Relaxed structures: F-43m LiZnP(110) on Ibam SiSe2(100)

5 cells of LiZnP(110) on 2 of SiSe2(100), with [001] along [001]; the film is strained by +2.8% and −4.1% in the plane and +0.1% along its normal. The learned potential PET-MAD placed the film on the substrate, for up to three pairs of terminations. DFT then relaxed up to 6 Å on each side of the interface, with the rest of the substrate held and the rest of the film rigid, and the same atoms of each slab alone.

The interface (55 Li, 55 P, 48 Se, 24 Si and 55 Zn atoms), relaxed in r2SCAN+rVV10:
237
Lattice="5.8508 0 0 0 19.283 0 0 0 56" pbc="T T F"
Se 0.01 3.614 7.515
Se 2.932 6.03 7.532
Se 0.01 13.256 7.515
Se 2.932 15.672 7.532
Si 1.473 4.811 8.789
Si 4.398 4.814 8.787
Si 1.473 14.452 8.789
Si 4.398 14.456 8.787
Se 2.938 3.582 10.033
Se 0.011 6.028 10.046
Se 2.938 13.224 10.033
Se 0.011 15.669 10.046
Se 5.849 1.191 10.585
Se 2.924 8.455 10.581
Se 5.849 10.833 10.585
Se 2.924 18.096 10.581
Si 1.462 0.001 11.868
Si 4.387 0 11.869
Si 1.462 9.642 11.868
Si 4.387 9.641 11.869
Se 2.925 1.196 13.145
Se 0 8.445 13.145
Se 2.925 10.838 13.145
Se 0 18.087 13.145
Se 0 3.625 13.583
Se 2.925 6.017 13.583
Se 0 13.266 13.583
Se 2.925 15.659 13.583
Si 1.463 4.821 14.866
Si 4.388 4.821 14.866
Si 1.463 14.462 14.866
Si 4.388 14.462 14.866
Se 2.925 3.625 16.148
Se 0 6.017 16.148
Se 2.925 13.266 16.148
Se 0 15.659 16.148
Se 0 1.196 16.587
Se 2.925 8.445 16.587
Se 0 10.838 16.587
Se 2.925 18.087 16.587
Si 1.463 0 17.87
Si 4.388 0 17.87
Si 1.463 9.642 17.87
Si 4.388 9.642 17.87
Se 2.925 1.196 19.152
Se 0 8.445 19.152
Se 2.925 10.838 19.152
Se 0 18.087 19.152
Se 0 3.625 19.591
Se 2.925 6.017 19.591
Se 0 13.266 19.591
Se 2.925 15.659 19.591
Si 1.473 4.807 20.863
Si 4.4 4.831 20.873
Si 1.449 14.479 20.866
Si 4.378 14.455 20.875
Se 0.031 6.024 22.125
Se 2.894 13.269 22.136
Se 2.941 3.64 22.167
Se 5.834 15.659 22.157
Se 2.963 18.189 22.576
Se 5.826 1.381 22.719
Se 1.71 9.584 22.859
Si 1.454 0.055 23.846
Si 4.402 0.063 23.927
Se 4.683 11.472 24.468
Si 0.235 9.688 24.603
Si 3.213 9.731 24.57
Se 4.617 7.952 24.674
Se 0.032 18.066 25.085
Se 2.888 1.202 25.231
Se 1.747 9.794 26.36
Li 3.156 0.165 27.824
Li 3.199 3.993 27.94
Li 3.146 7.841 27.893
Li 3.133 11.726 27.909
Li 3.149 15.555 27.969
P 4.701 5.925 28.145
P 4.68 13.639 28.139
P 4.735 2.076 28.152
P 4.678 9.785 28.215
P 4.638 17.489 28.207
Zn 5.843 0.125 28.586
Zn 0.028 4.008 28.586
Zn 0.003 7.849 28.597
Zn 5.846 11.721 28.594
Zn 5.828 15.567 28.597
P 1.803 0.137 30.143
Zn 3.298 2.058 30.123
P 1.824 3.998 30.149
Zn 3.304 5.928 30.139
Zn 3.284 13.636 30.141
P 1.804 7.848 30.164
Zn 3.264 9.783 30.167
P 1.795 11.716 30.166
P 1.783 15.56 30.163
Zn 3.262 17.491 30.169
Li 0.331 2.069 30.262
Li 0.321 5.92 30.27
Li 0.318 9.782 30.284
Li 0.298 13.638 30.27
Li 0.301 17.496 30.275
Zn 0.313 0.141 32.223
Li 3.184 0.143 32.193
P 4.696 2.067 32.217
Zn 0.318 3.993 32.226
Li 3.194 3.994 32.196
P 4.698 5.922 32.224
Zn 0.316 7.849 32.228
Li 3.192 7.847 32.201
P 4.691 9.78 32.229
Zn 0.311 11.712 32.23
Li 3.187 11.711 32.202
P 4.686 13.637 32.226
Zn 0.304 15.563 32.233
Li 3.184 15.564 32.199
P 4.688 17.494 32.234
P 1.775 0.138 34.227
Li 0.278 2.068 34.227
Zn 3.251 2.067 34.226
P 1.775 3.994 34.227
Li 0.278 5.925 34.227
Zn 3.251 5.923 34.226
P 1.775 7.851 34.227
Li 0.278 9.781 34.227
Zn 3.251 9.78 34.226
P 1.775 11.708 34.227
Li 0.278 13.638 34.227
Zn 3.251 13.637 34.226
P 1.775 15.564 34.227
Li 0.278 17.494 34.227
Zn 3.251 17.493 34.226
Zn 0.325 0.139 36.24
Li 3.204 0.14 36.241
P 4.701 2.066 36.242
Zn 0.325 3.995 36.24
Li 3.204 3.996 36.241
P 4.701 5.923 36.242
Zn 0.325 7.852 36.24
Li 3.204 7.853 36.241
P 4.701 9.78 36.242
Zn 0.325 11.708 36.24
Li 3.204 11.71 36.241
P 4.701 13.636 36.242
Zn 0.325 15.565 36.24
Li 3.204 15.566 36.241
P 4.701 17.493 36.242
P 1.775 0.138 38.256
Li 0.278 2.068 38.255
Zn 3.251 2.067 38.255
P 1.775 3.994 38.256
Li 0.278 5.925 38.255
Zn 3.251 5.923 38.255
P 1.775 7.851 38.256
Li 0.278 9.781 38.255
Zn 3.251 9.78 38.255
P 1.775 11.708 38.256
Li 0.278 13.638 38.255
Zn 3.251 13.637 38.255
P 1.775 15.564 38.256
Li 0.278 17.494 38.255
Zn 3.251 17.493 38.255
Zn 0.325 0.139 40.269
Li 3.204 0.14 40.27
P 4.701 2.066 40.27
Zn 0.325 3.995 40.269
Li 3.204 3.996 40.27
P 4.701 5.923 40.27
Zn 0.325 7.852 40.269
Li 3.204 7.853 40.27
P 4.701 9.78 40.27
Zn 0.325 11.708 40.269
Li 3.204 11.71 40.27
P 4.701 13.636 40.27
Zn 0.325 15.565 40.269
Li 3.204 15.566 40.27
P 4.701 17.493 40.27
P 1.775 0.138 42.285
Li 0.278 2.068 42.284
Zn 3.251 2.067 42.283
P 1.775 3.994 42.285
Li 0.278 5.925 42.284
Zn 3.251 5.923 42.283
P 1.775 7.851 42.285
Li 0.278 9.781 42.284
Zn 3.251 9.78 42.283
P 1.775 11.708 42.285
Li 0.278 13.638 42.284
Zn 3.251 13.637 42.283
P 1.775 15.564 42.285
Li 0.278 17.494 42.284
Zn 3.251 17.493 42.283
Zn 0.31 0.14 44.275
Li 3.191 0.141 44.296
P 4.69 2.068 44.268
Zn 0.31 3.996 44.275
Li 3.191 3.997 44.296
P 4.69 5.925 44.268
Zn 0.31 7.853 44.275
Li 3.191 7.854 44.296
P 4.69 9.781 44.268
Zn 0.31 11.709 44.275
Li 3.191 11.711 44.296
P 4.69 13.638 44.268
Zn 0.31 15.566 44.275
Li 3.191 15.567 44.296
P 4.69 17.495 44.268
Li 0.333 2.071 46.209
Li 0.333 5.928 46.209
Li 0.333 9.784 46.209
Li 0.333 13.641 46.209
Li 0.333 17.498 46.209
P 1.812 0.142 46.337
Zn 3.297 2.069 46.335
P 1.812 3.999 46.337
Zn 3.297 5.926 46.335
P 1.812 7.855 46.337
Zn 3.297 9.783 46.335
P 1.812 11.712 46.337
Zn 3.297 13.639 46.335
P 1.812 15.569 46.337
Zn 3.297 17.496 46.335
Zn 5.847 0.145 47.891
Zn 5.847 4.002 47.891
Zn 5.847 7.858 47.891
Zn 5.847 11.715 47.891
Zn 5.847 15.572 47.891
P 4.695 2.071 48.319
P 4.695 5.927 48.319
P 4.695 9.784 48.319
P 4.695 13.641 48.319
P 4.695 17.497 48.319
Li 3.195 0.144 48.503
Li 3.195 4.001 48.503
Li 3.195 7.857 48.503
Li 3.195 11.714 48.503
Li 3.195 15.571 48.503

The strained slab of F-43m LiZnP(110) alone (55 Li, 55 P and 55 Zn atoms), relaxed in r2SCAN+rVV10:
165
Lattice="5.8508 0 0 0 19.283 0 0 0 33.6" pbc="T T F"
Li 3.183 0.14 6.512
Li 3.183 3.996 6.513
Li 3.183 7.853 6.512
Li 3.183 11.71 6.513
Li 3.183 15.566 6.513
P 4.697 2.068 6.707
P 4.697 5.924 6.707
P 4.697 9.781 6.707
P 4.697 13.637 6.707
P 4.697 17.494 6.707
Zn 0 0.139 7.153
Zn 0 3.996 7.152
Zn 0 7.852 7.153
Zn 0 11.709 7.152
Zn 0 15.566 7.152
P 1.809 0.139 8.712
Zn 3.297 2.067 8.694
P 1.809 3.995 8.712
Zn 3.297 5.924 8.694
P 1.809 7.852 8.712
Zn 3.297 9.78 8.694
P 1.809 11.708 8.712
Zn 3.297 13.637 8.694
P 1.809 15.565 8.712
Zn 3.297 17.493 8.694
Li 0.325 2.067 8.823
Li 0.325 5.924 8.822
Li 0.325 9.78 8.822
Li 0.325 13.637 8.823
Li 0.325 17.494 8.822
Li 3.195 0.138 10.748
Li 3.195 3.994 10.748
Li 3.195 7.851 10.748
Li 3.195 11.708 10.748
Li 3.195 15.564 10.748
Zn 0.318 0.138 10.777
P 4.698 2.066 10.775
Zn 0.318 3.994 10.777
P 4.698 5.923 10.775
Zn 0.318 7.851 10.777
P 4.698 9.779 10.775
Zn 0.318 11.707 10.777
P 4.698 13.636 10.775
Zn 0.318 15.564 10.777
P 4.698 17.492 10.775
P 1.778 0.136 12.772
Li 0.281 2.066 12.772
Zn 3.254 2.064 12.771
P 1.778 3.992 12.772
Li 0.281 5.922 12.772
Zn 3.254 5.921 12.771
P 1.778 7.849 12.772
Li 0.281 9.779 12.772
Zn 3.254 9.778 12.771
P 1.778 11.706 12.772
Li 0.281 13.636 12.772
Zn 3.254 13.634 12.771
P 1.778 15.562 12.772
Li 0.281 17.492 12.772
Zn 3.254 17.491 12.771
Zn 0.328 0.136 14.786
Li 3.207 0.137 14.786
P 4.704 2.064 14.787
Zn 0.328 3.993 14.786
Li 3.207 3.994 14.786
P 4.704 5.92 14.787
Zn 0.328 7.849 14.786
Li 3.207 7.851 14.786
P 4.704 9.777 14.787
Zn 0.328 11.706 14.786
Li 3.207 11.707 14.786
P 4.704 13.634 14.787
Zn 0.328 15.563 14.786
Li 3.207 15.564 14.786
P 4.704 17.49 14.787
P 1.778 0.136 16.801
Li 0.281 2.066 16.8
Zn 3.254 2.064 16.8
P 1.778 3.992 16.801
Li 0.281 5.922 16.8
Zn 3.254 5.921 16.8
P 1.778 7.849 16.801
Li 0.281 9.779 16.8
Zn 3.254 9.778 16.8
P 1.778 11.706 16.801
Li 0.281 13.636 16.8
Zn 3.254 13.634 16.8
P 1.778 15.562 16.801
Li 0.281 17.492 16.8
Zn 3.254 17.491 16.8
Zn 0.328 0.136 18.814
Li 3.207 0.137 18.815
P 4.704 2.064 18.815
Zn 0.328 3.993 18.814
Li 3.207 3.994 18.815
P 4.704 5.92 18.815
Zn 0.328 7.849 18.814
Li 3.207 7.851 18.815
P 4.704 9.777 18.815
Zn 0.328 11.706 18.814
Li 3.207 11.707 18.815
P 4.704 13.634 18.815
Zn 0.328 15.563 18.814
Li 3.207 15.564 18.815
P 4.704 17.49 18.815
P 1.778 0.136 20.829
Li 0.281 2.066 20.829
Zn 3.254 2.064 20.828
P 1.778 3.992 20.829
Li 0.281 5.922 20.829
Zn 3.254 5.921 20.828
P 1.778 7.849 20.829
Li 0.281 9.779 20.829
Zn 3.254 9.778 20.828
P 1.778 11.706 20.829
Li 0.281 13.636 20.829
Zn 3.254 13.634 20.828
P 1.778 15.562 20.829
Li 0.281 17.492 20.829
Zn 3.254 17.491 20.828
Zn 0.313 0.137 22.82
Li 3.193 0.139 22.841
P 4.693 2.066 22.813
Zn 0.313 3.994 22.82
Li 3.193 3.995 22.841
P 4.693 5.923 22.813
Zn 0.313 7.851 22.82
Li 3.193 7.852 22.841
P 4.693 9.779 22.813
Zn 0.313 11.707 22.82
Li 3.193 11.708 22.841
P 4.693 13.636 22.813
Zn 0.313 15.564 22.82
Li 3.193 15.565 22.841
P 4.693 17.492 22.813
Li 0.336 2.069 24.754
Li 0.336 5.926 24.754
Li 0.336 9.782 24.754
Li 0.336 13.639 24.754
Li 0.336 17.495 24.754
P 1.815 0.14 24.882
Zn 3.3 2.067 24.88
P 1.815 3.997 24.882
Zn 3.3 5.924 24.88
P 1.815 7.853 24.882
Zn 3.3 9.78 24.88
P 1.815 11.71 24.882
Zn 3.3 13.637 24.88
P 1.815 15.566 24.882
Zn 3.3 17.494 24.88
Zn 5.85 0.143 26.436
Zn 5.85 3.999 26.436
Zn 5.85 7.856 26.436
Zn 5.85 11.713 26.436
Zn 5.85 15.569 26.436
P 4.698 2.068 26.864
P 4.698 5.925 26.864
P 4.698 9.782 26.864
P 4.698 13.638 26.864
P 4.698 17.495 26.864
Li 3.199 0.142 27.048
Li 3.199 3.999 27.048
Li 3.199 7.855 27.048
Li 3.199 11.712 27.048
Li 3.199 15.568 27.048
